Relaxed surfaces of KCuTe (P63/mmc)

Miller indices refer to the conventional cell with roughly a = 4.4 Å, c = 10.1 Å. A slab's termination, or an adsorbate's site, needn't be the most stable one. Unless it was free, the lattice is the bulk crystal's, which may come from another functional.

A (11-24) slab (14 Cu, 14 K and 14 Te atoms), relaxed in r2SCAN:
42
Lattice="7.6933 0 0 0 13.4193 0 0 0 25.5474" pbc="T T F"
Te 6.347 3.443 7.643
K 7.644 6.703 7.644
Te 1.346 10.153 7.643
K 0.049 13.412 7.644
Cu 0.931 2.986 8.298
Cu 6.762 9.696 8.298
Cu 5.298 1.911 9.368
K 3.828 5.194 9.395
Cu 2.395 8.621 9.368
K 3.866 11.904 9.395
Te 2.712 1.819 9.473
Te 4.981 8.529 9.473
Te 6.462 0.361 11.043
Te 1.231 7.07 11.043
Cu 1.332 0.391 11.088
Cu 6.361 7.101 11.088
K 7.626 3.767 11.197
K 0.067 10.477 11.197
K 3.847 2.299 12.774
Cu 2.505 5.654 12.774
Te 5.066 5.654 12.774
K 3.847 9.009 12.774
Te 2.628 12.364 12.774
Cu 5.188 12.364 12.774
K 0.067 0.831 14.35
K 7.626 7.541 14.35
Te 1.231 4.238 14.505
Cu 6.361 4.207 14.46
Cu 1.332 10.917 14.46
Te 6.462 10.947 14.505
Te 4.981 2.779 16.075
Te 2.712 9.488 16.075
Cu 2.395 2.687 16.179
K 3.828 6.113 16.152
Cu 5.298 9.396 16.179
K 3.866 12.823 16.152
Cu 6.762 1.612 17.249
Cu 0.931 8.322 17.249
Te 1.346 1.155 17.904
K 7.644 4.605 17.903
Te 6.347 7.865 17.904
K 0.049 11.315 17.903

A (11-23) slab (24 Cu, 24 K and 24 Te atoms), relaxed in r2SCAN:
72
Lattice="12.6629 0 0 -4.674 14.6595 0 0 0 26.6689" pbc="T T F"
K 3.877 1.327 7.799
Te -2.087 8.815 7.986
Te 0.457 1.555 8.099
K 7.893 6.551 8.551
K 5.687 13.85 8.586
Cu -1.66 6.579 8.768
Cu -3.829 13.941 8.829
Te 5.286 4.26 8.972
Te 3.006 11.673 8.991
K 1.477 4.674 9.404
K -0.678 11.611 9.375
Cu 4.223 6.317 9.678
Cu 1.868 13.678 9.692
Cu 11.588 2.187 10.024
Cu 9.198 9.462 9.982
Te 10.692 4.603 10.152
Te 8.458 11.955 10.183
K 5.651 9.858 10.52
K 7.951 2.508 10.588
Cu 4.364 2.929 10.936
Cu 2.12 10.266 10.911
Te 5.065 0.418 11.022
Te 2.82 7.767 11.029
K -0.696 7.926 11.462
K 1.604 0.597 11.578
Te 10.722 0.666 11.9
Te 8.384 7.993 11.92
Cu 9.167 5.56 11.973
Cu 6.878 12.894 11.966
K 5.677 5.79 12.473
K 3.383 13.097 12.456
Te 2.829 3.682 12.82
Te 0.543 10.995 12.804
Cu 2.093 6.132 12.866
Cu -0.274 13.408 12.873
K -0.7 3.858 13.332
K -2.996 11.113 13.337
Cu 9.241 1.563 13.795
Cu 6.874 8.84 13.803
Te 6.138 11.289 13.849
Te 8.424 3.977 13.865
K 5.584 1.874 14.213
K 3.29 9.181 14.196
Cu 2.089 2.077 14.703
Te 0.583 6.979 14.749
Cu -0.201 9.411 14.696
Te -1.756 14.305 14.769
K 7.363 14.374 15.09
K 9.662 7.046 15.207
Te 6.147 7.205 15.64
Te 3.902 14.554 15.647
Cu 4.602 12.042 15.733
Cu 6.847 4.705 15.758
K 3.316 5.113 16.149
K 1.016 12.463 16.081
Te 0.509 3.016 16.486
Te -1.726 10.368 16.517
Cu -2.621 12.784 16.645
Cu -0.231 5.509 16.687
Cu 7.099 1.293 16.977
Cu 4.744 8.654 16.991
K 9.644 3.36 17.294
K 7.49 10.297 17.265
Te 5.96 3.298 17.678
Te 3.681 10.711 17.697
Cu 0.133 1.03 17.84
Cu -2.036 8.392 17.901
K 3.28 1.121 18.083
K 1.074 8.42 18.118
Te -4.153 13.417 18.57
Te -1.609 6.157 18.683
K 5.09 13.644 18.87

A (11-20) slab (10 Cu, 10 K and 10 Te atoms), relaxed in r2SCAN:
30
Lattice="7.6933 0 0 0 10.058 0 0 0 24.4434" pbc="T T F"
K 0 0 7.644
Te 2.446 2.514 7.618
K 0 5.029 7.644
Te 5.247 7.543 7.618
Cu 4.743 2.514 8.376
Cu 2.95 7.543 8.376
Cu 1.437 2.514 9.931
Cu 6.256 7.543 9.931
K 3.847 0 10.011
Te 6.531 2.514 10.038
K 3.847 5.029 10.011
Te 1.162 7.543 10.038
K 0 0 12.222
Te 2.591 2.514 12.222
Cu 5.15 2.514 12.222
K 0 5.029 12.222
Cu 2.543 7.543 12.222
Te 5.103 7.543 12.222
K 3.847 0 14.433
Te 6.531 2.514 14.405
K 3.847 5.029 14.433
Te 1.162 7.543 14.405
Cu 1.437 2.514 14.513
Cu 6.256 7.543 14.513
Cu 4.743 2.514 16.068
Cu 2.95 7.543 16.068
K 0 0 16.8
Te 2.446 2.514 16.826
K 0 5.029 16.8
Te 5.247 7.543 16.826

A (10-10) slab (8 Cu, 8 K and 8 Te atoms), relaxed in r2SCAN:
24
Lattice="4.4417 0 0 0 10.058 0 0 0 32.2288" pbc="T T F"
Cu 2.221 7.543 8.192
Te 0 7.543 9.071
K 2.221 0.105 10.357
K 2.221 4.924 10.357
Te 0 2.514 11.632
Cu 0 7.543 11.641
Cu 2.221 2.514 12.945
Te 2.221 7.543 12.871
K 0 0.033 14.189
K 0 4.996 14.189
Cu 2.221 7.543 15.443
Te 2.221 2.514 15.521
Te 0 7.543 16.708
Cu 0 2.514 16.786
K 2.221 5.062 18.039
K 2.221 10.025 18.039
Cu 0 7.543 19.284
Te 0 2.514 19.358
Cu 2.221 2.514 20.588
Te 2.221 7.543 20.597
K 0 5.134 21.871
K 0 9.953 21.871
Te 2.221 2.514 23.157
Cu 0 2.514 24.037
